Relaxed crystal structures

Bi3AlO6 (Cmc21), relaxed in HSE06:
{"group": "Cmc2_1", "cell": {"a": 9.535, "b": 12.111, "c": 5.36}, "sites": [["Bi", "4a", 0, 0.1057, 0], ["Bi", "8b", 0.1905, 0.3794, -0.0392], ["Al", "4a", 0, 0.2967, 0.5346], ["O", "4a", 0, 0.2668, 0.2155], ["O", "4a", 0, 0.4267, 0.6884], ["O", "8b", 0.1573, 0.2464, 0.6796], ["O", "8b", 0.1542, 0.041, 0.2433]]}

GaSb3O6 (Cmc21), relaxed in HSE06:
{"group": "Cmc2_1", "cell": {"a": 9.523, "b": 13.93, "c": 5.072}, "sites": [["Sb", "4a", 0, 0.117, 0], ["Sb", "8b", 0.1862, 0.3623, -0.0803], ["Ga", "4a", 0, 0.2844, 0.4938], ["O", "4a", 0, 0.2517, 0.1467], ["O", "4a", 0, 0.4002, 0.6821], ["O", "8b", 0.1681, 0.2521, 0.6613], ["O", "8b", 0.153, 0.0798, 0.2356]]}

Bi3InO6 (Cmc21), relaxed in HSE06:
{"group": "Cmc2_1", "cell": {"a": 9.639, "b": 11.769, "c": 5.669}, "sites": [["Bi", "4a", 0, 0.097, 0], ["Bi", "8b", 0.2048, 0.3707, -0.0447], ["In", "4a", 0, 0.3655, 0.4726], ["O", "4a", 0, 0.2775, 0.1545], ["O", "4a", 0, 0.4702, 0.7998], ["O", "8b", 0.1697, 0.282, 0.6311], ["O", "8b", 0.1439, 0.0305, 0.2492]]}

AlSb3O6 (Cmc21), relaxed in HSE06:
{"group": "Cmc2_1", "cell": {"a": 9.471, "b": 14.006, "c": 4.976}, "sites": [["Sb", "4a", 0, 0.1193, 0], ["Sb", "8b", 0.1866, 0.362, -0.0769], ["Al", "4a", 0, 0.2848, 0.5061], ["O", "4a", 0, 0.2493, 0.1701], ["O", "4a", 0, 0.3975, 0.6748], ["O", "8b", 0.1625, 0.2519, 0.6622], ["O", "8b", 0.156, 0.0788, 0.2316]]}
